Relaxed structures: amorphous SiO2/HfO2 with an oxide layer of 50% Al and 50% Te

Each slab has the added oxide between SiO2 below and HfO2 above. Learned potentials melted, quenched and relaxed it. DFT then relaxed only its middle, for up to 12 steps.

A slab (Al4Hf24O110Si24Te4), relaxed in r2SCAN:
166
Lattice="10.5 0 0 0 10.5 0 0 0 29" pbc="T T F"
O 4.976 3.59 5.188
O 7.311 4.863 5.239
O 5.118 6.359 5.248
O 6.064 8.851 5.3
O 5.819 0.955 5.389
O 8.28 0.032 5.52
O 8.697 2.614 5.494
O 0.345 1.408 5.566
O 3.318 1.573 5.666
Si 5.746 4.946 5.704
Si 4.845 2.131 5.94
O 3.46 8.271 5.903
Si 6.719 10.214 5.925
O 9.864 5.05 5.997
Si 5.002 7.804 5.978
Si 9.296 1.217 6.07
Si 8.514 4.124 6.051
Si 1.825 1.175 6.244
O 1.703 10.051 6.25
O 1.164 7.209 6.455
Si 2.095 8.552 6.73
Si 0.31 5.913 7.029
O 5.679 4.941 7.337
O 5.481 2.404 7.45
O 1.847 2.175 7.532
O 7.958 3.794 7.548
O 5.318 7.782 7.578
O 6.62 9.999 7.562
O 9.252 0.925 7.699
O 1.253 4.799 7.761
Si 6.4 3.652 8.021
O 9.771 6.56 8.054
O 2.117 8.838 8.328
Si 1.799 3.466 8.51
Si 5.643 9.071 8.511
O 8.858 8.914 8.728
O 4.357 10.012 8.829
Si 9.238 10.463 8.951
O 3.131 3.857 9.346
Si 9.371 7.477 9.316
O 0.294 0.023 9.376
Si 2.88 9.702 9.498
O 0.81 2.773 9.642
O 6.395 3.87 9.584
O 6.32 8.715 9.942
O 2.5 0.705 10.072
O 8.261 6.548 10.086
O 8.459 0.681 10.177
Si 0.976 1.252 10.193
O 3.01 6.182 10.503
O 10.488 7.738 10.493
Si 3.215 4.605 10.791
O 2.663 8.768 10.804
Si 6.136 3.874 11.16
O 9.806 4.633 11.337
O 6.193 2.338 11.548
O 4.647 4.417 11.488
Si 8.545 5.732 11.452
Si 3.238 7.433 11.525
O 0.177 1.186 11.628
Si 6.074 8.75 11.568
Si 9.168 0.537 11.651
O 2.039 3.965 11.79
O 4.734 7.889 11.813
O 7.237 4.873 11.865
O 9.157 9.451 11.93
Si 10.082 8.146 12.051
O 6.002 10.305 12.07
O 9.287 6.752 12.539
O 7.066 7.902 12.5
Si 6.581 1.225 12.645
O 8.218 1.238 12.718
Te 0.56 4.693 12.786
O 2.663 6.862 12.925
O 0.715 8.531 13.088
O 10.287 3.309 13.731
O 6.105 1.785 14.04
Al 1.846 7.765 14.159
Al 6.907 7.806 14.219
Te 2.376 1.285 14.556
O 3.453 2.821 14.595
O 6.42 9.389 14.821
O 5.451 7.033 14.914
O 8.351 7.697 15.211
O 4.036 0.493 15.266
O 9.114 0.593 15.344
O 5.59 4.284 15.336
O 3.042 8.421 15.298
O 0.799 7.239 15.511
Hf 9.581 2.446 15.588
O 1.181 2.285 15.739
Hf 5.19 2.269 15.693
Te 4.437 5.667 15.706
Hf 4.808 9.265 16.09
O 1.682 10.47 16.07
Al 9.663 7.157 16.229
Hf 7.994 9.737 16.248
O 8.216 3.615 16.332
O 6.557 0.784 16.437
Hf 1.549 8.684 16.912
O 9.764 8.71 17.132
O 6.421 8.428 17.174
O 3.344 2.219 17.346
O 4.998 5.983 17.46
O 9.795 6.02 17.511
O 10.06 2.059 17.585
Hf 1.398 1.278 17.676
O 5.791 2.929 17.661
Al 7.281 3.893 17.785
O 3.214 8.478 17.949
O 4.835 10.365 17.855
O 8.109 10.396 18.299
Hf 6.504 1.111 18.44
O 0.967 9.92 18.424
Hf 6.319 7.154 18.629
O 7.399 5.374 18.752
O 7.843 2.675 19.02
O 1.514 3.02 18.966
Te 3.375 2.712 19.213
Hf 9.618 9.456 19.337
Hf 9.322 6.212 19.404
O 8.069 7.863 19.356
O 2.756 0.918 19.493
Hf 9.737 2.65 19.537
Hf 3.946 9.665 19.484
O 5.346 0.758 20.048
O 10.193 4.494 20.043
O 0.058 7.763 19.961
O 5.181 8.065 19.962
O 10.264 0.821 20.065
O 3.946 2.624 21.669
O 9.197 2.619 21.668
O 3.949 6.116 21.663
O 9.196 6.121 21.663
O 3.946 9.633 21.661
O 9.195 9.632 21.66
O 1.222 2.622 21.867
O 6.472 2.618 21.857
O 1.219 6.119 21.86
O 6.47 6.114 21.864
O 1.219 9.623 21.857
O 6.468 9.618 21.861
Hf 5.353 0.869 22.149
Hf 0.106 7.871 22.147
Hf 0.103 0.872 22.152
Hf 0.105 4.368 22.155
Hf 5.353 4.365 22.154
Hf 5.359 7.867 22.151
Hf 7.937 2.616 23.25
Hf 2.691 6.119 23.246
Hf 7.941 6.115 23.249
Hf 2.69 9.623 23.244
Hf 7.941 9.62 23.246
Hf 2.69 2.62 23.255
O 3.979 0.872 23.623
O 9.228 0.868 23.624
O 3.981 4.37 23.627
O 9.229 4.37 23.623
O 3.983 7.872 23.616
O 9.233 7.873 23.616
O 1.537 0.869 23.678
O 6.786 0.869 23.675
O 1.541 4.373 23.681
O 6.789 4.364 23.679
O 1.544 7.871 23.669
O 6.794 7.867 23.675

A slab (Al4Hf24O110Si24Te4), relaxed in r2SCAN:
166
Lattice="10.5 0 0 0 10.5 0 0 0 30" pbc="T T F"
O 4.485 0.013 5.163
O 4.401 7.62 5.226
O 4.502 2.638 5.709
O 2.312 8.982 5.803
Si 3.951 9.093 5.762
O 3.802 5.15 5.905
Si 5.057 1.201 6.16
O 6.688 1.162 6.325
O 2.048 3.235 6.537
Si 4.222 6.594 6.506
Si 3.596 3.694 6.554
O 0.42 6.954 6.94
Si 1.615 8.083 7.012
O 8.996 0.065 7.212
O 10.227 4.294 7.163
O 5.656 6.439 7.249
O 4.698 9.013 7.226
O 8.428 6.353 7.438
O 2.917 7.122 7.421
Si 7.608 0.792 7.641
Si 0.862 3.185 7.638
O 4.47 0.941 7.677
Si 9.959 5.845 7.679
O 0.477 1.61 7.82
O 0.916 9.347 7.813
Si 10.395 0.1 8.074
O 4.059 3.789 8.101
Si 6.963 6.134 8.141
O 6.933 4.547 8.431
Si 5.059 10.08 8.373
O 8.03 2.126 8.512
O 6.671 10.283 8.54
O 1.39 3.783 9.064
Si 7.222 3.252 9.314
O 10.245 5.81 9.262
O 6.889 6.861 9.624
O 5.797 2.644 9.738
Si 4.378 3.437 9.65
O 10.081 10.485 9.67
O 4.431 9.685 9.776
Si 0.848 4.934 10.068
O 9.01 8.118 10.081
O 3.307 2.472 10.401
O 8.239 3.605 10.49
O 4.526 4.81 10.504
O 1.018 8.405 10.493
O 1.99 5.957 10.558
Si 10.107 9.164 10.61
Si 7.894 7.252 10.855
Si 3.9 9.514 11.282
O 0.078 4.352 11.366
Si 1.861 7.35 11.367
O 3.295 8.051 11.503
O 2.806 0.169 11.579
Si 8.972 4.415 11.665
O 8.456 5.934 11.656
Si 3.34 1.691 11.826
O 7.551 0.996 11.88
Si 4.747 5.08 12.094
O 7.468 8.203 12.114
O 9.816 9.606 12.13
Te 9.257 1.575 12.362
O 4.809 1.66 12.43
O 5.224 6.589 12.377
O 5.11 9.62 12.378
O 5.898 4.145 12.68
O 1.211 7.11 12.809
Al 6.155 0.701 12.948
O 2.377 2.382 12.937
O 3.333 4.821 12.916
O 8.787 3.41 12.95
Hf 5.907 8.02 13.46
Hf 8.817 9.148 13.844
Si 2.886 3.603 13.91
O 9.249 0.76 14.04
O 6.829 9.906 14.109
Al 5.816 3.438 14.239
O 6.563 1.855 14.393
Si 0.872 7.098 14.39
O 7.621 7.438 14.568
O 10.425 5.807 14.671
O 10.459 8.397 14.707
O 4.163 3.268 14.851
O 1.629 3.843 14.877
O 2.211 6.959 15.294
O 5.09 7.405 15.299
O 6.683 4.525 15.355
Si 0.324 4.503 15.548
O 9.587 3.51 15.653
Hf 6.923 0.577 15.931
O 8.604 9.891 15.948
O 5.029 0.13 16.018
Hf 6.792 6.564 16.144
O 2.857 9.412 16.141
Al 8.018 3.791 16.253
Te 3.31 0.701 16.507
Hf 3.492 7.626 16.621
Te 10.277 10.154 16.879
O 7.397 2.302 16.981
O 0.703 4.982 17.055
O 7.985 5.15 17.412
O 7.082 8.009 17.355
O 4.852 6.008 17.594
O 9.727 1.221 17.752
O 3.008 3.836 18.073
Te 4.894 4.114 18.077
O 1.973 7.502 18.097
O 9.709 8.915 18.144
O 6.838 0.039 18.225
O 1.934 0.282 18.152
O 4.169 1.33 18.175
O 4.32 8.53 18.599
Hf 1.311 5.683 18.718
Hf 8.079 1.735 18.897
Hf 7.867 8.734 19.012
Al 8.377 5.32 19.119
Hf 2.323 2.104 19.216
O 7.207 6.624 19.542
Hf 2.406 9.056 19.504
O 9.976 6.047 19.604
Hf 5.364 0.264 19.717
O 8.75 3.535 19.709
O 6.157 2.137 19.755
O 5.386 4.654 19.835
O 1.175 3.96 19.931
O 3.134 5.88 19.869
Hf 5.028 6.95 19.88
O 8.618 0.213 20.049
O 0.76 8.835 20.438
O 6.223 9.013 20.435
O 3.341 0.351 20.451
O 0.914 1.468 20.502
O 3.467 2.871 20.64
O 8.746 8.238 20.883
O 3.354 8.23 21.14
Hf 10.257 3.062 21.288
Hf 2.537 4.759 21.495
Hf 5.245 2.974 21.622
Hf 9.837 9.985 21.6
Hf 9.939 6.683 21.687
O 5.988 0.97 21.838
O 5.741 6.806 21.751
O 1.443 6.34 21.983
Hf 2.347 1.249 22.218
O 9.537 4.674 22.264
Hf 7.209 8.293 22.299
O 9.495 1.506 22.361
O 1.595 3.178 22.39
O 4.229 4.801 22.492
O 1.061 10.304 22.522
O 7.017 3.381 22.556
O 10.475 8.215 22.77
Hf 2.066 8.373 22.773
O 8.151 9.972 22.917
O 4.063 1.992 23.042
O 8.273 6.714 23.006
Hf 5.103 0.057 23.455
Hf 7.785 1.63 23.476
Hf 4.87 6.514 23.515
O 3.183 10.106 23.474
O 5.668 8.585 23.626
Hf 7.909 4.757 23.691
O 3.116 7.246 24.017
O 6.255 5.516 24.489
O 6.343 0.938 24.646
O 8.507 3.101 24.595

A slab (Al4Hf24O110Si24Te4), relaxed in r2SCAN:
166
Lattice="10.5 0 0 0 10.5 0 0 0 29" pbc="T T F"
O 0.985 2.749 5.08
O 1.237 5.369 5.207
O 4.037 5.784 5.278
O 2.299 7.861 5.432
O 2.121 0.061 5.454
O 10.129 0.573 5.455
O 9.185 4.072 5.663
Si 1.067 1.28 5.79
O 7.373 2.01 5.842
Si 0.334 4.105 5.777
O 6.572 4.59 5.766
Si 2.515 6.272 5.755
O 6.233 7.219 5.826
O 8.583 8.67 5.76
Si 5.492 5.781 6.092
Si 7.741 3.559 6.294
Si 1.964 9.177 6.329
O 6.373 9.893 6.299
Si 9.562 9.841 6.368
Si 7.108 8.425 6.458
Si 7.122 0.737 6.857
O 0.416 9.106 6.879
O 8.574 0.166 7.384
O 1.441 1.63 7.358
O 0.587 4.054 7.378
O 2.531 6.176 7.373
O 5.068 5.57 7.652
O 2.905 9.26 7.655
O 7.752 3.458 7.949
O 3.155 3.699 7.923
O 7.347 8.009 8.018
O 6.284 1.317 8.114
Si 1.657 3.068 8.095
Si 3.575 5.255 8.207
Si 6.901 2.537 8.982
Si 2.905 9.126 9.233
Si 7.847 7.966 9.536
O 4.441 8.911 9.627
O 1.284 2.98 9.689
O 5.775 3.475 9.688
O 2.014 7.865 9.709
O 3.595 5.621 9.764
O 2.37 10.422 10.033
O 8.05 6.405 10.063
O 7.738 1.797 10.156
O 9.29 8.398 10.204
O 6.852 8.872 10.415
Si 5.364 8.707 10.924
Si 0.592 2.71 11.145
O 0.275 6.488 11.117
Si 9.229 6.966 11.101
O 9.549 3.235 11.224
Si 1.535 7.482 11.203
Si 5.497 3.393 11.281
Si 4.028 6.009 11.274
O 0.566 1.092 11.435
O 5.132 7.186 11.444
O 4.707 1.998 11.516
Si 1.719 10.476 11.521
Si 8.221 2.372 11.601
O 4.652 4.636 11.877
O 2.692 6.626 11.978
O 1.298 8.939 11.955
O 6.938 3.333 12.06
O 5.084 9.832 12.058
O 1.337 3.441 12.377
Si 4.439 0.752 12.505
O 2.843 0.486 12.59
O 8.674 6.879 12.579
O 8.491 1.357 12.796
O 5.091 1.161 13.937
Si 0.839 3.725 13.935
O 10.311 4.982 14.027
Al 8.822 5.909 13.999
Al 9.002 1.613 14.443
O 7.172 5.225 14.423
O 0.012 2.449 14.531
Te 5.645 2.933 14.668
O 2.266 4.034 14.709
O 4.29 6.511 14.667
Te 3.168 8.528 14.751
O 7.414 2.376 15.09
O 9.043 6.918 15.405
O 1.945 7.131 15.418
O 1.973 9.829 15.425
Te 6.087 6.391 15.519
O 8.781 0.3 15.679
Hf 3.006 5.362 16.005
O 4.518 8.745 16.057
O 5.162 4.812 16.16
Te 6.979 0.38 16.291
O 5.097 2.232 16.316
Hf 0.122 6.746 16.439
O 1.07 4.973 16.873
Al 1.393 9.941 17.066
O 0.236 8.62 17.363
O 0.741 1.02 17.635
O 3.245 4.21 17.731
O 7.344 1.518 17.819
O 3.352 6.792 17.75
O 6.175 6.875 17.796
O 6.506 9.646 17.783
O 2.856 9.519 18.025
Hf 1.522 3.07 18.094
O 6.817 4.1 18.136
Hf 4.691 8.407 18.14
Hf 4.963 3.167 18.202
O 9.762 6.444 18.222
O 3.218 1.855 18.321
O 9.94 3.197 18.544
Al 8.156 3.202 18.812
Hf 10.035 8.324 19.295
Hf 10.124 0.966 19.442
O 8.749 9.949 19.367
Hf 2.875 0.319 19.545
Hf 6.681 0.361 19.54
Hf 3.165 5.789 19.457
Hf 6.646 5.825 19.453
O 1.554 4.46 19.627
O 4.86 4.702 19.628
O 4.799 9.926 19.634
Hf 10.191 5.248 19.729
O 0.912 9.874 19.733
O 5.379 1.967 19.788
O 1.368 1.921 20.03
O 8.263 1.889 20.039
O 8.306 4.605 19.967
O 1.12 7.057 20.009
O 4.764 7.225 19.968
O 8.354 7.277 20.069
O 3.085 0.728 21.648
O 6.594 0.732 21.646
O 10.095 0.731 21.642
O 3.083 5.98 21.65
O 6.592 5.985 21.646
O 10.09 5.984 21.652
O 3.088 3.252 21.848
O 6.59 3.256 21.838
O 10.089 3.259 21.84
O 3.098 8.505 21.845
O 6.597 8.508 21.836
O 10.1 8.506 21.845
Hf 1.337 2.138 22.131
Hf 4.84 2.141 22.133
Hf 8.342 2.14 22.127
Hf 1.347 7.389 22.138
Hf 4.847 7.391 22.131
Hf 8.346 7.391 22.132
Hf 3.088 4.723 23.233
Hf 6.592 4.725 23.227
Hf 10.089 4.724 23.233
Hf 3.098 9.974 23.233
Hf 6.599 9.973 23.228
Hf 10.1 9.977 23.229
O 1.341 0.763 23.603
O 4.843 0.765 23.601
O 8.351 0.765 23.597
O 1.341 6.013 23.61
O 4.839 6.015 23.599
O 8.338 6.017 23.605
O 1.335 3.572 23.66
O 4.843 3.576 23.658
O 8.338 3.575 23.656
O 1.351 8.821 23.665
O 4.853 8.824 23.66
O 8.346 8.824 23.658

A slab (Al4Hf24O110Si24Te4), relaxed in r2SCAN:
166
Lattice="10.5 0 0 0 10.5 0 0 0 29" pbc="T T F"
O 5.09 1.649 5.118
O 2.459 2.173 5.133
O 3.092 10.142 5.1
O 7.808 2.2 5.383
O 2.63 7.328 5.407
Si 3.602 1.123 5.603
O 6.095 4.151 5.644
O 10.441 2.784 5.698
Si 6.279 2.517 5.835
O 2.141 4.635 5.791
O 9.418 0.23 5.861
O 0.182 6.115 5.853
Si 1.507 3.139 6.03
Si 3.26 8.761 5.95
Si 9.194 1.832 6.159
Si 1.749 6.162 6.183
O 4.846 8.746 6.174
O 8.343 5.433 6.29
O 9.32 8.074 6.418
Si 6.777 5.261 6.635
O 6.265 6.781 6.59
O 7.219 9.412 6.713
Si 9.443 6.507 6.789
Si 8.832 9.543 6.814
Si 6.088 8.315 7.08
O 3.617 1.126 7.234
O 6.202 2.205 7.433
O 2.619 8.9 7.428
O 1.699 2.822 7.625
O 8.988 1.961 7.784
O 1.749 6.509 7.791
O 6.53 4.688 8.134
Si 3.077 2.262 8.261
O 9.324 9.931 8.312
O 4.138 3.494 8.361
O 9.465 6.393 8.421
Si 5.746 3.326 8.511
Si 2.61 7.685 8.503
O 5.972 8.357 8.713
O 3.969 6.852 8.816
Si 9.172 0.895 8.997
O 2.92 1.605 9.706
O 10.488 1.337 9.833
Si 5.195 7.382 9.757
O 2.306 8.569 9.812
O 6.071 2.847 9.995
Si 9.268 6.654 10.015
O 7.964 0.774 10.084
O 6.031 6.199 10.445
O 8.288 7.849 10.481
O 0.242 7.038 10.634
O 8.516 5.355 10.774
O 4.569 8.165 11.043
Si 3.11 8.84 11.192
Si 3.07 1.425 11.288
O 0.423 9.764 11.293
Si 0.248 0.863 11.362
Si 7.074 5.583 11.519
Si 5.81 2.834 11.579
O 3.442 10.374 11.578
Si 7.902 0.693 11.713
Si 0.491 8.198 11.79
O 1.58 1.627 11.935
O 4.232 2.435 11.858
O 6.329 4.275 12.124
O 9.398 1.211 12.214
O 6.749 1.708 12.247
Al 8.207 8.194 12.195
O 2.089 8.124 12.257
O 7.559 9.774 12.362
O 7.337 6.63 12.838
O 9.807 8.021 12.837
Si 7.29 6.481 14.656
O 1.173 7.417 14.825
Te 4.325 1.128 14.87
Te 2.976 7.802 14.866
O 6.855 5 15.04
O 6.291 7.705 14.978
O 10.208 9.917 15.047
Te 8.758 0.858 15.142
O 2.757 9.695 15.138
O 5.297 2.688 15.179
O 8.767 6.827 15.177
O 10.347 1.822 15.587
O 5.38 10.388 15.77
Al 6.559 3.57 16.006
O 2.963 1.678 16.072
Hf 10.133 8.069 16.091
Al 6.379 9.001 16.145
Hf 1.262 0.346 16.173
O 7.862 2.325 16.192
O 8.009 9.801 16.222
Te 0.027 4.541 16.479
O 3.391 7.038 16.521
O 0.512 6.266 17.061
O 0.977 9.219 17.202
O 1.382 4.037 17.739
O 6.511 3.841 17.756
O 9.291 4.178 17.815
O 6.407 8.409 17.795
O 1.199 1.27 17.941
O 9.26 8.05 17.929
O 9.203 0.81 18.099
O 3.863 4.139 18.08
Hf 2.75 5.908 18.202
O 6.674 0.803 18.325
O 3.595 0.406 18.403
Hf 2.884 2.38 18.435
Hf 8.001 2.463 18.437
Hf 8.097 9.659 18.479
O 2.127 7.747 18.838
Al 2.844 9.357 18.979
O 4.445 6.223 19.216
Hf 5.489 4.267 19.506
Hf 0.159 7.89 19.541
Hf 0.152 0.883 19.644
Hf 5.785 7.631 19.63
Hf 5.271 0.533 19.689
Hf 0.117 4.407 19.726
O 4.43 2.402 19.776
O 9.55 2.622 19.842
O 4.369 9.12 19.824
O 9.775 6.146 19.866
O 9.565 9.58 19.925
O 1.816 5.529 19.967
O 1.657 2.53 20.063
O 6.922 2.759 20.099
O 6.781 5.923 20.097
O 6.887 9.458 20.136
O 1.571 9.792 20.091
O 0.469 0.774 21.738
O 0.464 4.269 21.739
O 0.466 7.771 21.74
O 5.718 0.769 21.75
O 5.714 4.264 21.752
O 5.715 7.76 21.752
O 2.998 0.768 21.934
O 8.246 0.767 21.944
O 2.994 4.273 21.936
O 2.995 7.771 21.936
O 8.244 7.766 21.947
O 8.241 4.264 21.952
Hf 1.88 2.52 22.218
Hf 7.129 2.514 22.239
Hf 1.879 6.021 22.22
Hf 7.129 6.015 22.238
Hf 1.881 9.521 22.22
Hf 7.133 9.516 22.234
Hf 4.464 0.767 23.331
Hf 9.722 0.768 23.329
Hf 4.463 4.268 23.333
Hf 9.721 4.265 23.331
Hf 4.463 7.767 23.333
Hf 9.72 7.767 23.33
O 0.517 2.52 23.696
O 3.317 2.519 23.747
O 5.759 2.514 23.711
O 0.515 6.018 23.697
O 5.76 6.013 23.711
O 0.515 9.522 23.695
O 5.759 9.517 23.701
O 8.574 2.514 23.764
O 3.317 6.021 23.752
O 8.575 6.018 23.76
O 3.316 9.519 23.755
O 8.573 9.518 23.761

A slab (Al4Hf24O110Si24Te4), relaxed in r2SCAN:
166
Lattice="10.5 0 0 0 10.5 0 0 0 29" pbc="T T F"
O 4.387 8.602 5.102
O 2.157 7.042 5.242
O 7.006 9.18 5.267
O 1.742 9.541 5.32
O 4.971 0.527 5.512
O 9.665 8.575 5.53
Si 2.89 8.423 5.678
Si 5.517 9.542 5.819
O 10.315 5.756 5.922
O 10.125 0.453 6.05
O 5.868 2.868 5.957
O 2.182 4.626 5.982
O 7.888 6.806 6.026
O 8.047 4.34 6.126
Si 8.16 8.385 6.101
Si 0.329 9.527 6.14
Si 1.388 6 6.219
O 3.144 2.26 6.265
Si 4.702 1.822 6.423
O 0.4 2.81 6.44
Si 8.85 5.644 6.59
Si 1.938 3.24 6.745
Si 7.188 3.207 6.848
Si 9.874 1.693 7.022
O 8.286 2.009 7.004
O 3.113 8.473 7.295
O 5.635 9.435 7.432
O 8.072 8.752 7.695
O 0.643 9.047 7.677
O 1.496 6.551 7.751
O 4.987 1.571 8.016
O 8.966 5.626 8.214
Si 1.843 8.073 8.219
O 1.97 3.516 8.329
O 6.578 3.609 8.318
O 10.328 1.296 8.506
Si 6.776 9.222 8.559
Si 5.497 2.631 9.129
O 7.45 10.445 9.524
O 5.891 8.502 9.744
O 4.049 2.887 9.819
Si 2.434 3.089 9.815
Si 9.002 6.044 9.797
O 2.143 7.93 9.753
Si 0.039 1.138 10.059
O 7.393 6.133 10.117
O 9.659 7.553 10.084
O 6.42 2.142 10.336
O 1.459 1.888 10.391
O 0.049 10.081 10.485
Si 7.667 1.164 10.628
O 9.168 1.794 10.606
O 9.76 4.984 10.729
O 4.798 5.338 10.656
O 2.312 4.304 10.861
Si 6.227 5.893 11.18
Si 10.198 8.653 11.156
Si 2.456 7.798 11.331
Si 5.348 8.589 11.28
O 3.75 8.748 11.458
Si 3.555 4.96 11.7
O 2.846 6.406 12.046
O 5.918 7.259 11.995
O 1.054 8.261 11.981
O 7.555 1.024 12.243
O 5.868 9.751 12.209
O 6.698 4.88 12.308
O 9.028 8.894 12.299
Te 10.403 4.632 12.722
O 8.81 3.614 12.928
O 9.646 6.418 12.938
O 3.998 4.099 12.969
Si 6.404 0.401 13.16
O 5.064 1.351 13.402
Si 7.502 4.353 13.54
Te 8.761 7.827 13.859
O 6.561 3.329 14.407
O 7.059 10.339 14.514
Te 4.699 2.762 14.613
O 0.044 4.444 14.644
O 7.867 5.358 14.759
O 10.177 8.485 14.827
O 2.143 2.671 15.681
O 2.346 7.572 15.757
Te 3.922 8.526 15.765
Al 7.547 0.604 15.996
Al 0.963 3.901 15.99
O 5.179 7.164 15.953
O 5.57 1.705 16.077
O 8.377 2.226 16.103
O 1.632 10.474 16.146
Al 0.148 9.553 16.173
Hf 7.68 4.115 16.375
O 9.23 0.017 16.574
O 1.446 5.253 16.919
Hf 2.058 1.526 17.292
O 6.154 4.909 17.349
O 0.256 2.984 17.508
O 6.787 10.479 17.517
O 0.32 8.504 17.615
O 8.84 5.01 17.712
Hf 1.815 6.921 17.72
O 3.873 8.377 17.703
O 3.795 2.908 17.894
Hf 9.218 1.625 18.026
Hf 5.455 6.7 18.075
O 3.579 0.451 18.162
Hf 5.41 1.593 18.198
O 7.271 2.649 18.173
O 7.392 7.492 18.169
O 3.458 6.007 18.535
O 0.649 0.743 18.644
Al 8.961 6.671 18.802
O 0.29 6.321 18.958
Hf 0.059 4.324 19.332
Hf 7.213 9.383 19.257
O 8.813 0.117 19.369
Hf 3.807 4.207 19.396
Hf 0.133 9.473 19.406
Hf 7.214 4.263 19.462
Hf 3.888 9.485 19.462
O 5.59 0.16 19.698
O 5.613 5.462 19.712
O 9.144 2.898 19.802
O 1.907 3.51 19.815
O 5.416 8.135 19.769
O 2.006 8.546 19.782
O 5.433 2.919 19.893
O 9.027 8.181 19.866
O 8.745 5.453 20.07
O 0.21 4.132 21.534
O 3.711 4.133 21.535
O 7.213 4.129 21.534
O 0.218 9.383 21.53
O 3.717 9.378 21.53
O 7.212 9.382 21.533
O 0.211 1.607 21.728
O 3.714 1.605 21.721
O 7.209 1.604 21.725
O 0.208 6.855 21.729
O 3.711 6.853 21.731
O 7.216 6.851 21.722
Hf 1.962 2.722 22.014
Hf 5.46 2.724 22.016
Hf 8.96 2.722 22.016
Hf 1.961 7.969 22.013
Hf 5.464 7.97 22.015
Hf 8.961 7.972 22.013
Hf 0.213 0.134 23.114
Hf 3.714 0.134 23.112
Hf 7.21 0.136 23.116
Hf 0.207 5.384 23.119
Hf 3.708 5.383 23.121
Hf 7.212 5.385 23.118
O 1.965 1.28 23.537
O 5.459 1.285 23.544
O 8.959 1.284 23.543
O 1.959 4.088 23.49
O 5.458 4.092 23.491
O 8.959 4.092 23.489
O 1.955 6.53 23.543
O 5.464 6.533 23.542
O 8.957 6.536 23.549
O 1.966 9.338 23.485
O 5.465 9.341 23.487
O 8.965 9.345 23.482
